Relaxed surfaces of MnCo3Si4 (R3)

Miller indices refer to the conventional cell with roughly a = 6.3 Å, c = 7.7 Å. A slab's termination, or an adsorbate's site, needn't be the most stable one. Unless it was free, the lattice is the bulk crystal's, which may come from another functional.

A (10-11) slab (9 Co, 3 Mn and 12 Si atoms, net moment 9.3 μB), relaxed in r2SCAN with the first 8 atoms held:
24
Lattice="4.4204 0 0 -0.0143 4.4204 0 0 0 26.329" pbc="T T F"
Si 0.056 0.847 11.621
Co 0.966 3.145 11.56
Co 2.182 0.973 12.516
Si 3.079 3.089 12.464
Mn 4.376 4.39 13.769
Si 0.833 2.242 13.851
Si 2.239 0.049 14.64
Co 3.127 2.178 14.769
Si 0.079 1.028 7.238
Co 0.886 3.215 7.334
Si 3.071 3.089 7.885
Co 2.251 0.952 8.113
Si 0.878 2.17 9.447
Mn 4.396 4.348 9.351
Si 2.262 0.036 10.205
Co 3.158 2.177 10.346
Si 0.048 0.859 16.022
Co 0.922 3.143 16.004
Co 2.187 0.908 16.93
Si 3.056 3.085 16.878
Mn 0.03 4.403 18.282
Si 1.045 2.215 18.539
Co 3.251 2.172 18.978
Si 2.267 4.401 19.148

A (11-20) slab (12 Co, 4 Mn and 16 Si atoms, net moment 11.6 μB), relaxed in r2SCAN with the first 14 atoms held:
32
Lattice="4.4204 0 0 -0.0286 6.2412 0 0 0 26.3686" pbc="T T F"
Co 2.197 2.94 10.814
Si 0.847 4.781 10.857
Co 3.141 5.385 11.55
Co 0.995 0.675 11.732
Si 3.108 1.275 12.409
Mn 4.404 3.118 12.409
Si 2.254 3.791 12.967
Si 0.056 5.337 13.401
Co 2.182 6.06 13.944
Si 0.862 1.66 13.988
Co 3.156 2.265 14.681
Co 0.981 3.795 14.862
Si 3.093 4.396 15.539
Mn 4.39 6.239 15.539
Si -0.01 5.458 7.17
Si 0.954 1.685 7.746
Co 2.163 6.04 7.777
Co 3.188 2.166 8.452
Co 0.903 3.788 8.593
Si 3.059 4.351 9.091
Mn 4.363 0.023 9.35
Si 2.183 0.654 9.848
Si 0.084 2.273 10.264
Si 2.267 0.664 16.125
Si 0.064 2.207 16.488
Co 2.19 2.928 17.088
Si 0.92 4.853 17.164
Co 3.169 5.338 17.784
Co 0.934 0.743 17.982
Si 3.097 1.211 18.607
Mn 0.067 3.16 18.771
Si 2.272 3.838 19.287

A (01-12) slab (12 Co, 4 Mn and 16 Si atoms, net moment 13.5 μB), relaxed in r2SCAN with the first 13 atoms held:
32
Lattice="4.4204 0 0 0 6.2615 0 0 0 26.3776" pbc="T T F"
Co 3.113 3.989 10.865
Co 2.154 1.595 11.54
Mn 4.361 0 11.719
Co 0.938 3.808 12.396
Si 2.211 5.703 12.392
Si 3.05 3.131 12.996
Si 0.804 1.551 13.381
Si 0.013 5.269 13.938
Co 3.099 0.858 13.986
Co 2.139 4.726 14.661
Mn 4.347 3.131 14.839
Co 0.923 0.677 15.516
Si 2.196 2.572 15.512
Si 0.965 1.073 7.004
Si 4.308 5.301 7.658
Co 3.12 0.939 7.807
Mn 4.381 3.044 8.323
Co 2.049 4.745 8.46
Si 2.212 2.588 9.202
Co 0.913 0.744 9.328
Si 3.049 0.007 9.871
Si 0.827 4.731 10.293
Si 0.01 2.142 10.879
Si 3.058 0.041 16.154
Si 0.808 4.719 16.462
Co 3.101 4.092 16.994
Si 0.021 2.21 17.109
Co 2.194 1.562 17.749
Mn 4.389 0.055 18.265
Co 0.901 3.842 18.526
Si 2.228 5.646 18.749
Si 3.1 3.234 19.114

A (11-23) slab (18 Co, 6 Mn and 24 Si atoms, net moment 21 μB), relaxed in r2SCAN with the first 16 atoms held:
48
Lattice="4.4204 0 0 0.0143 9.8971 0 0 0 24.7953" pbc="T T F"
Co 0.952 3.42 11.139
Si 0.042 8.275 11.089
Mn 4.376 5.962 11.27
Si 0.819 0.968 11.362
Si 3.065 2.588 11.495
Co 2.168 7.532 11.603
Co 3.113 0.12 11.718
Si 2.225 5.22 11.732
Si 0.028 4.32 13.063
Co 0.952 9.362 13.113
Mn 4.361 2.007 13.244
Si 0.819 6.91 13.337
Si 3.065 8.53 13.47
Co 2.154 3.577 13.578
Si 2.211 1.265 13.707
Co 3.113 6.062 13.692
Mn 4.394 4.002 7.123
Si 0.029 6.436 7.103
Co 0.885 1.343 7.348
Si 0.94 8.843 7.285
Si 3.041 0.608 7.443
Si 2.243 3.168 7.652
Co 2.103 5.506 7.678
Co 3.126 8.094 7.779
Si 0.01 2.329 9.154
Co 0.959 7.419 9.179
Mn 4.374 0.01 9.263
Si 0.877 4.952 9.418
Si 3.094 6.538 9.469
Co 2.167 1.592 9.644
Co 3.161 4.083 9.713
Si 2.234 9.195 9.736
Si 0.031 0.388 15.051
Co 0.879 5.371 15.114
Si 0.847 2.948 15.293
Mn 4.359 7.947 15.254
Si 3.072 4.568 15.466
Co 2.176 9.492 15.489
Co 3.141 2.157 15.647
Si 2.146 7.153 15.758
Co 0.967 1.419 16.997
Si 0.044 6.331 17.218
Si 3.163 0.604 17.404
Mn 0.007 3.908 17.41
Co 2.2 5.436 17.405
Co 3.173 8.165 17.497
Si 0.951 8.965 17.452
Si 2.256 3.083 17.794

A (10-11) slab (9 Co, 3 Mn and 12 Si atoms, net moment 8.6 μB), relaxed in r2SCAN with the first 8 atoms held:
24
Lattice="4.4204 0 0 -0.0143 4.4204 0 0 0 26.2886" pbc="T T F"
Si 0.847 2.256 11.643
Mn 4.39 4.404 11.56
Si 2.254 0.064 12.431
Co 3.141 2.193 12.56
Si 0.056 0.847 13.833
Co 0.966 3.145 13.772
Co 2.182 0.973 14.728
Si 3.079 3.089 14.676
Mn 4.37 4.307 7.056
Si 0.93 2.126 7.239
Si 2.21 0.03 7.862
Co 3.156 2.162 8.148
Co 0.966 3.184 9.355
Si 0.068 0.906 9.452
Si 3.089 3.119 10.219
Co 2.195 0.984 10.314
Mn 4.365 4.4 16.007
Si 0.896 2.241 16.095
Si 2.213 0.077 16.881
Co 3.185 2.21 16.902
Co 0.889 3.184 18.19
Si 0.037 0.935 18.474
Co 2.244 0.997 19.029
Si 3.059 3.204 19.035

A (3-1-21) slab (18 Co, 6 Mn and 24 Si atoms, net moment 20.4 μB), relaxed in r2SCAN with the first 16 atoms held:
48
Lattice="4.4204 0 0 0.0429 9.8714 0 0 0 24.7806" pbc="T T F"
Si 3.122 3.736 11.099
Co 3.184 6.029 11.237
Co 2.24 8.582 11.16
Si 2.268 1.173 11.367
Si 0.113 9.44 11.446
Co 1.009 4.52 11.551
Mn 4.419 1.988 11.683
Si 0.89 6.822 11.702
Co 2.211 2.663 13.14
Si 3.136 7.688 13.078
Co 3.156 0.11 13.216
Si 2.282 5.125 13.347
Si 0.085 3.521 13.425
Co 1.024 8.473 13.53
Si 0.862 0.903 13.682
Mn 4.433 5.941 13.663
Si 3.072 5.837 7.159
Co 2.255 0.688 7.322
Si 2.178 2.957 7.328
Si 0.073 1.324 7.423
Co 3.228 8.048 7.46
Mn 4.401 3.932 7.551
Si 0.991 8.763 7.554
Co 0.925 6.476 7.659
Co 2.198 4.596 9.119
Si 3.157 9.683 9.149
Co 3.227 2.119 9.259
Si 2.239 7.079 9.383
Si 0.065 5.46 9.48
Co 0.986 0.546 9.6
Si 0.927 2.83 9.735
Mn 4.424 7.903 9.695
Si 3.098 1.81 15.083
Co 2.244 6.61 15.092
Co 3.193 4.089 15.232
Si 2.259 9.024 15.317
Si 0.095 7.432 15.406
Co 0.969 2.569 15.551
Si 0.914 4.864 15.644
Mn 4.367 0.022 15.654
Co 2.186 0.699 16.99
Co 3.231 8.03 17.113
Si 3.093 5.732 17.15
Si 2.419 3.048 17.362
Co 0.939 6.439 17.365
Si 0.028 1.499 17.479
Si 1.002 8.725 17.619
Mn 0.242 3.954 17.825

A (5-2-31) slab (27 Co, 9 Mn and 36 Si atoms, net moment 30.4 μB), relaxed in r2SCAN with the first 28 atoms held:
72
Lattice="4.4204 0 0 0.0715 15.914 0 0 0 25.2088" pbc="T T F"
Si 0.876 2.353 10.631
Si 0.099 4.982 10.702
Si 2.296 6.584 10.823
Si 3.151 9.16 10.876
Mn 4.447 7.354 11.239
Co 3.213 11.419 11.299
Co 1.038 9.882 11.422
Co 2.268 13.961 11.54
Si 0.919 12.148 11.859
Si 0.142 14.777 11.93
Si 2.268 0.464 12.051
Si 3.122 3.041 12.104
Mn 4.419 1.234 12.466
Co 3.184 5.299 12.526
Co 1.009 3.763 12.65
Co 2.24 7.842 12.768
Si 0.89 6.029 13.087
Si 0.113 8.658 13.157
Si 2.311 10.259 13.279
Si 3.165 12.836 13.332
Mn 4.462 11.029 13.694
Co 3.227 15.094 13.754
Co 1.052 13.558 13.877
Co 2.211 1.723 13.995
Si 0.933 15.823 14.314
Si 0.085 2.539 14.385
Si 2.282 4.14 14.507
Si 3.136 6.717 14.56
Si 2.374 8.973 7.072
Si 3.083 11.649 7.254
Mn 0.171 9.758 7.406
Co 0.931 12.299 7.833
Co 3.218 13.854 7.787
Si 0.969 14.595 7.873
Co 2.214 0.477 7.965
Si 0.037 1.136 8.159
Si 2.171 2.723 8.255
Si 3.15 5.669 8.433
Mn 4.381 3.699 8.629
Co 3.24 7.85 8.865
Co 0.987 6.177 9.009
Co 2.233 10.305 9.076
Si 0.982 8.41 9.376
Si 0.093 11.061 9.508
Si 2.274 12.671 9.588
Si 3.148 15.302 9.655
Mn 4.463 13.499 9.989
Co 3.194 1.656 10.083
Co 0.951 0.062 10.216
Co 2.223 4.134 10.215
Mn 4.438 4.925 14.939
Co 3.227 8.983 15.017
Co 1.015 7.448 15.15
Co 2.281 11.511 15.194
Si 0.948 9.713 15.524
Si 0.141 12.284 15.602
Si 2.243 13.929 15.73
Si 3.08 0.673 15.954
Mn 4.416 14.654 16.082
Co 3.226 2.929 16.175
Co 0.924 1.306 16.339
Co 2.221 5.425 16.364
Si 1.002 3.52 16.754
Si 0.065 6.16 16.934
Si 2.471 7.712 16.99
Si 3.129 10.396 17.132
Co 0.976 11.086 17.424
Co 3.256 12.693 17.359
Mn 0.298 8.553 17.591
Co 2.258 15.19 17.575
Si 1.019 13.338 17.97
Si 0.08 15.871 18.056

A (4-1-32) slab (24 Co, 8 Mn and 32 Si atoms, net moment 25.7 μB), relaxed in r2SCAN with the first 25 atoms held:
64
Lattice="4.4204 0 0 0.0572 13.9648 0 0 0 25.1807" pbc="T T F"
Co 3.199 10.94 10.521
Si 3.136 8.65 10.709
Si 0.904 11.791 10.869
Co 1.024 9.49 11.045
Si 2.282 6.151 11.338
Co 2.211 3.684 11.482
Mn 4.433 7.003 11.535
Si 0.085 4.574 11.643
Co 3.156 1.168 11.92
Si 3.151 12.843 12.108
Si 0.862 2.019 12.268
Co 1.038 13.683 12.444
Si 2.296 10.344 12.737
Co 2.225 7.877 12.881
Mn 4.447 11.196 12.934
Si 0.099 8.767 13.042
Co 3.17 5.361 13.319
Si 3.108 3.071 13.507
Si 0.876 6.212 13.667
Co 0.995 3.912 13.843
Si 2.254 0.572 14.136
Mn 4.404 1.424 14.333
Co 2.24 12.071 14.28
Si 0.113 12.96 14.441
Co 3.184 9.554 14.718
Si 2.019 7.407 7.176
Mn 4.233 8.286 7.281
Co 2.285 5.154 7.389
Si 0.09 5.752 7.393
Si 3.044 0.428 7.899
Co 3.2 2.661 7.883
Si 0.972 3.401 7.883
Co 0.901 1.145 8.303
Si 2.223 11.549 8.479
Mn 4.429 12.621 8.604
Co 2.169 9.213 8.684
Si 4.461 10.189 8.697
Co 3.21 6.774 9.156
Si 3.126 4.498 9.332
Si 0.919 7.568 9.525
Co 0.995 5.277 9.678
Si 2.22 1.964 9.933
Co 2.234 13.422 10.025
Mn 4.401 2.817 10.122
Si 0.051 0.388 10.266
Si 3.109 7.288 14.921
Si 0.907 10.408 15.037
Co 0.977 8.117 15.275
Si 2.247 4.694 15.537
Co 2.219 2.275 15.617
Si 0.094 3.136 15.845
Mn 4.398 5.615 15.758
Co 3.19 13.787 16.118
Si 3.081 11.492 16.403
Co 0.928 12.228 16.531
Si 0.877 0.574 16.607
Co 2.212 6.482 16.965
Si 2.417 8.861 16.99
Si 0.047 7.351 17.348
Mn 0.235 9.831 17.312
Co 3.249 3.984 17.448
Si 3.219 1.681 17.644
Co 1.015 2.469 17.875
Si 1.021 4.735 17.862

A (4-3-11) slab (21 Co, 7 Mn and 28 Si atoms, net moment 22.5 μB), relaxed in r2SCAN with the first 21 atoms held:
56
Lattice="6.2413 0 0 -3.0801 9.3787 0 0 0 24.4035" pbc="T T F"
Si 2.257 7.926 10.29
Co -0.83 4.591 10.466
Si 3.801 0.795 10.625
Si -1.424 6.987 10.58
Mn 3.138 3.123 10.858
Si 1.302 4.354 11.293
Co 0.711 6.574 11.361
Co -0.171 0.526 11.567
Si -0.884 2.714 11.766
Co -0.81 8.757 11.942
Si 1.676 1.775 12.056
Si 3.821 4.961 12.101
Mn 3.159 7.29 12.333
Co 3.811 1.362 12.837
Si 1.322 8.52 12.769
Co -0.15 4.693 13.042
Si -0.864 6.881 13.242
Co 2.291 3.545 13.418
Si 1.697 5.942 13.531
Si -2.4 9.128 13.577
Mn 0.018 2.078 13.809
Co -0.192 6.848 7.368
Si -0.932 9.03 7.355
Si 0.639 1.663 7.613
Mn 0.132 4.103 7.66
Co 2.199 5.637 7.678
Si 1.737 7.944 7.652
Si 4.39 5.458 8.269
Co -2.415 7.65 8.472
Co 2.867 1.471 8.686
Si 2.342 3.703 8.748
Co 5.351 0.407 8.965
Si 4.774 2.747 9.017
Si 0.689 5.98 9.219
Mn 0.048 8.356 9.41
Si 1.22 0.186 9.774
Co 0.684 2.443 9.877
Co 2.98 5.714 10.14
Si 4.404 3.281 14.27
Co 3.835 5.513 14.302
Co -0.089 8.863 14.521
Si 2.244 1.667 14.69
Co 2.31 7.655 14.942
Si 4.882 0.646 15.034
Si 0.693 3.869 15.014
Mn -0.022 6.257 15.376
Si -1.798 7.58 15.724
Co 0.779 0.372 15.753
Co 2.917 3.547 16.042
Si 2.221 5.755 16.175
Co 5.329 2.485 16.279
Si -1.417 4.75 16.461
Si 0.739 8.063 16.595
Mn 3.281 1.034 16.946
Si 1.179 2.231 17.071
Co 0.708 4.418 17.089

A (02-21) slab (15 Co, 5 Mn and 20 Si atoms, net moment 19.1 μB), relaxed in r2SCAN with the first 16 atoms held:
40
Lattice="6.2413 0 0 -3.1004 5.4167 0 0 0 26.7817" pbc="T T F"
Co 0.65 0.615 11.145
Mn 3.098 1.823 11.119
Co -0.191 4.512 11.096
Si -0.924 2.329 11.977
Co 2.25 4.158 12.25
Si 3.761 0.291 12.889
Si 1.636 2.025 12.912
Si -1.86 4.697 12.92
Co -0.211 0.905 13.651
Co 3.771 2.425 13.699
Mn -0.023 3.632 13.674
Si 2.196 4.139 14.532
Co 2.23 0.551 14.805
Si 0.64 2.1 15.443
Si 4.361 1.09 15.475
Si -1.485 3.834 15.467
Co 2.11 0.524 7.375
Si 0.686 2.222 7.64
Si -1.373 3.739 7.664
Si 4.263 1.175 7.774
Mn 3.077 5.376 8.39
Co 2.922 2.826 8.533
Co 0.719 4.311 8.572
Si 2.243 0.54 9.478
Co -0.856 2.33 9.667
Si 1.266 2.898 10.314
Si 4.739 0.238 10.365
Si 3.815 3.885 10.356
Co 0.698 4.242 16.24
Mn 6.192 0.015 16.258
Co 2.896 2.736 16.257
Si 2.257 0.558 17.034
Co -0.941 2.31 17.288
Si 1.24 2.904 18.084
Si 4.778 0.162 18.207
Si 3.775 3.839 18.195
Co 0.698 0.692 18.616
Co -0.247 4.523 18.65
Mn 3.06 1.636 19.249
Si -0.676 2.372 19.631

A (21-31) slab (18 Co, 6 Mn and 24 Si atoms, net moment 18 μB), relaxed in r2SCAN with the first 20 atoms held:
48
Lattice="4.4204 0 0 -0.0429 9.8714 0 0 0 27.2336" pbc="T T F"
Co 3.141 2.401 11.338
Mn 4.361 9.85 11.433
Co 2.168 6.234 11.843
Co 0.966 3.795 11.995
Si 2.254 0.44 12.176
Si 0.819 7.966 12.468
Si 3.079 4.15 12.828
Si 0.056 1.768 13.078
Co 3.113 8.32 13.317
Mn 4.376 5.897 13.412
Co 2.182 2.282 13.822
Co 0.938 9.714 13.975
Si 2.225 6.359 14.155
Si 0.833 4.014 14.448
Si 3.093 0.197 14.807
Si 0.028 7.687 15.058
Co 3.127 4.367 15.297
Mn 4.39 1.945 15.392
Co 2.154 8.201 15.802
Co 0.952 5.762 15.954
Si 0.043 3.987 7.171
Co 2.239 4.198 7.97
Co 0.874 2 8.253
Si 1 6.019 8.503
Si 3.071 2.062 8.695
Si 0.052 9.811 9.085
Co 3.229 6.217 9.358
Mn 4.398 3.885 9.498
Co 2.253 0.303 9.883
Co 0.904 7.765 9.945
Si 2.203 4.369 10.222
Si 0.871 1.96 10.563
Si 3.061 8.12 10.633
Si 0.067 5.79 11.124
Si 2.243 2.388 16.154
Si 0.91 0.132 16.494
Si 3.073 6.124 16.748
Si 0.048 3.76 16.998
Co 3.152 0.375 17.259
Mn 0.027 7.944 17.461
Co 2.19 4.224 17.759
Co 0.915 1.899 17.94
Si 2.253 8.309 18.223
Si 1.08 6.089 18.633
Si 3.09 2.163 18.68
Co 3.296 6.287 19.006
Mn 0.11 3.937 19.468
Si 2.317 4.477 20.144

A (32-51) slab (27 Co, 9 Mn and 36 Si atoms, net moment 29.5 μB), relaxed in r2SCAN with the first 32 atoms held:
72
Lattice="4.4204 0 0 -0.0715 15.914 0 0 0 27.056" pbc="T T F"
Si 2.211 11.554 11.321
Co 3.141 3.601 11.473
Co 2.168 7.468 11.498
Si 3.036 15.317 11.507
Mn 4.404 1.209 11.869
Si 0.819 9.264 11.903
Co 0.966 5.066 11.952
Si 0.013 12.985 12.051
Si 2.254 1.759 12.549
Si 3.079 5.522 12.734
Co 3.113 9.721 12.701
Co 2.139 13.587 12.726
Mn 4.376 7.329 13.097
Si 0.79 15.383 13.131
Co 0.938 11.186 13.18
Si 0.056 3.19 13.279
Si 2.225 7.879 13.777
Co 3.084 15.84 13.929
Co 2.182 3.792 13.954
Si 3.05 11.641 13.962
Mn 4.347 13.448 14.325
Co 0.981 1.391 14.408
Si 0.833 5.588 14.359
Si 0.028 9.309 14.507
Si 2.196 13.998 15.005
Si 3.093 1.846 15.19
Co 3.127 6.045 15.157
Co 2.154 9.911 15.181
Mn 4.39 3.653 15.553
Co 0.952 7.51 15.636
Si 0.804 11.708 15.587
Si -0.001 15.429 15.735
Si 0.015 4.481 7.115
Co 2.213 4.919 7.957
Si 0.987 6.824 8.189
Si 0.003 10.625 8.39
Co 0.883 2.737 8.462
Si 3.086 2.853 8.855
Co 3.224 7.128 9.039
Co 2.172 11.095 9.125
Mn 4.385 4.834 9.455
Co 0.901 8.714 9.462
Si 0.938 12.963 9.498
Si 0.108 0.811 9.557
Si 3.057 9.175 10.063
Si 2.22 5.418 10.157
Co 2.26 1.313 10.32
Co 3.163 13.346 10.262
Si 0.878 3.051 10.744
Mn 4.346 11.009 10.686
Co 0.891 14.867 10.721
Si 0.062 6.95 10.847
Si 2.244 4.185 16.253
Co 2.197 0.1 16.43
Si 3.071 7.962 16.379
Co 3.078 12.096 16.355
Co 0.864 13.66 16.839
Si 0.918 1.969 16.886
Si 0.05 5.646 16.918
Mn 0.013 9.844 16.869
Co 3.173 2.345 17.576
Co 2.188 6.204 17.62
Si 2.239 10.307 17.57
Si 3.03 14.009 17.553
Co 0.922 3.914 18.086
Mn -0.034 15.899 18.143
Si 1.081 8.165 18.256
Co 3.295 8.402 18.603
Si 2.235 0.619 18.757
Si 3.09 4.277 18.786
Mn 0.123 6.127 19.346
Si 2.33 6.739 19.954
